Relaxed point defects in BaS (Pm-3m)

Each is one defect in a periodic cell, named by the atoms that it adds and removes. Nearby atoms may have rearranged, and its site needn't be the most stable one. Unless it was free, the lattice is the bulk crystal's, which may come from another functional.

Br in place of one S atom (Ba27BrS26, charge +1), loosely relaxed in r2SCAN+rVV10:
54
Lattice="11.4335 0 0 0 11.4335 0 0 0 11.4335" pbc="T T T"
Ba 7.63 0.013 0.002
Ba 7.608 3.804 0.006
Ba 0.011 7.629 0.005
Ba 3.806 7.619 0.009
Ba 7.624 7.625 0.01
Br 1.904 1.905 1.901
S 5.665 1.905 1.9
S 9.583 1.909 1.901
S 1.908 5.664 1.898
S 5.721 5.718 1.893
S 9.524 5.723 1.905
S 5.722 9.529 1.905
S 9.525 9.529 1.896
S 1.908 9.584 1.906
Ba 7.613 0.008 3.797
Ba 7.634 3.801 3.802
Ba 0.01 7.629 3.796
Ba 3.804 7.625 3.798
Ba 7.624 7.62 3.795
Ba 3.886 3.874 3.854
Ba 11.387 3.878 3.875
Ba 3.862 11.378 3.884
Ba 11.361 11.38 3.868
S 1.909 1.909 5.66
S 5.722 1.908 5.717
S 9.525 1.906 5.716
S 1.913 5.721 5.715
S 5.728 5.727 5.717
S 9.528 5.723 5.72
S 1.903 9.53 5.717
S 5.723 9.522 5.72
S 9.519 9.522 5.718
Ba 0.008 0.006 7.618
Ba 3.805 0.011 7.632
Ba 7.623 0.014 7.618
Ba 0.011 3.8 7.624
Ba 3.808 3.806 7.608
Ba 7.626 3.8 7.622
Ba 0.016 7.619 7.617
Ba 3.798 7.626 7.62
Ba 7.625 7.623 7.62
S 5.72 1.904 9.524
S 9.529 1.908 9.524
S 1.903 5.719 9.524
S 5.719 5.724 9.518
S 9.52 5.726 9.519
S 1.909 9.526 9.524
S 5.727 9.522 9.521
S 9.526 9.525 9.519
S 1.903 1.907 9.575
Ba 3.855 3.862 11.355
Ba 11.356 3.879 11.38
Ba 3.876 11.365 11.381
Ba 11.38 11.377 11.369

Br in place of one S atom (Ba27BrS26, charge +1), relaxed in HSE06:
54
Lattice="11.4335 0 0 0 11.4335 0 0 0 11.4335" pbc="T T T"
Ba 7.629 0.01 0.002
Ba 7.609 3.807 0.007
Ba 0.01 7.627 0.002
Ba 3.806 7.616 0.004
Ba 7.626 7.625 0.002
Br 1.906 1.908 1.902
S 5.656 1.906 1.903
S 9.588 1.908 1.903
S 1.906 5.657 1.902
S 5.719 5.72 1.9
S 9.528 5.721 1.904
S 5.72 9.525 1.905
S 9.527 9.529 1.901
S 1.907 9.589 1.903
Ba 7.613 0.006 3.798
Ba 7.635 3.802 3.802
Ba 0.009 7.628 3.798
Ba 3.805 7.626 3.802
Ba 7.624 7.621 3.804
Ba 3.891 3.883 3.865
Ba 11.376 3.886 3.883
Ba 3.87 11.368 3.887
Ba 11.357 11.371 3.874
S 1.906 1.908 5.653
S 5.719 1.907 5.714
S 9.529 1.906 5.716
S 1.91 5.722 5.715
S 5.722 5.718 5.71
S 9.533 5.717 5.715
S 1.904 9.529 5.717
S 5.714 9.531 5.715
S 9.526 9.529 5.71
Ba 0.008 0.004 7.618
Ba 3.804 0.012 7.632
Ba 7.623 0.007 7.616
Ba 0.011 3.8 7.627
Ba 3.807 3.807 7.606
Ba 7.626 3.807 7.621
Ba 0.005 7.62 7.617
Ba 3.809 7.627 7.62
Ba 7.624 7.624 7.62
S 5.719 1.907 9.523
S 9.526 1.907 9.523
S 1.903 5.719 9.521
S 5.714 5.717 9.522
S 9.526 5.719 9.527
S 1.909 9.527 9.524
S 5.72 9.529 9.527
S 9.532 9.531 9.523
S 1.907 1.906 9.585
Ba 3.868 3.876 11.35
Ba 11.352 3.883 11.368
Ba 3.888 11.359 11.373
Ba 11.37 11.369 11.36
